Relaxed point defects in PbSr3Se4 (I4/mmm)

Each is one defect in a periodic cell, named by the atoms that it adds and removes. Nearby atoms may have rearranged, and its site needn't be the most stable one. Unless it was free, the lattice is the bulk crystal's, which may come from another functional.

One Se vacancy (Pb8Se31Sr24), relaxed in r2SCAN+rVV10:
63
Lattice="-12.4314 0 0 0 -12.4314 0 18.6471 18.6471 12.4534" pbc="T T T"
Se -9.308 -12.422 0
Se -3.123 -12.422 0
Pb 0 -12.311 0
Sr -9.29 -9.324 0
Se -6.216 -9.324 0
Sr -3.141 -9.324 0
Pb 0 -6.336 0
Se -9.308 -6.225 0
Pb -6.216 -6.204 0
Se -3.123 -6.225 0
Sr -9.344 -3.108 0
Se -6.216 -3.108 0
Sr -3.087 -3.108 0
Se 0 -3.108 0
Pb -6.216 -0.011 0
Se -6.216 -6.217 3.116
Sr -3.102 -6.216 3.108
Se 0 -6.228 3.132
Sr 3.102 -6.216 3.108
Sr -6.216 -3.108 3.113
Se -3.11 -3.108 3.122
Sr 0 -3.108 3.09
Se 3.11 -3.108 3.122
Se -6.216 0.002 3.116
Sr -3.102 0 3.108
Se 0 0.012 3.132
Sr 3.102 0 3.108
Sr -6.216 3.108 3.119
Se -3.093 3.108 3.089
Sr 0 3.108 3.144
Se 3.093 3.108 3.089
Pb -3.106 -3.108 6.212
Se 0 -3.108 6.223
Pb 3.106 -3.108 6.212
Sr 0 -0.003 6.228
Se 3.108 0 6.227
Sr 6.216 0.003 6.225
Se 9.324 0 6.227
Se 0 3.108 6.222
Pb 3.109 3.108 6.241
Se 6.216 3.108 6.231
Pb 9.322 3.108 6.241
Sr 0 6.218 6.228
Se 3.108 6.216 6.227
Sr 6.216 6.213 6.225
Se 9.324 6.216 6.227
Se 6.216 9.324 6.232
Se 3.106 3.108 9.331
Se 9.326 3.108 9.331
Sr 12.431 3.108 9.341
Sr 3.113 6.216 9.345
Se 6.216 6.228 9.322
Sr 9.318 6.216 9.345
Se 12.431 6.217 9.337
Sr 6.216 9.324 9.31
Sr 12.431 9.324 9.335
Sr 3.113 12.431 9.345
Se 6.216 12.419 9.322
Sr 9.318 12.431 9.345
Se 12.431 12.43 9.337
Sr 6.216 3.108 9.363
Se 3.123 9.324 9.365
Se 9.309 9.324 9.365
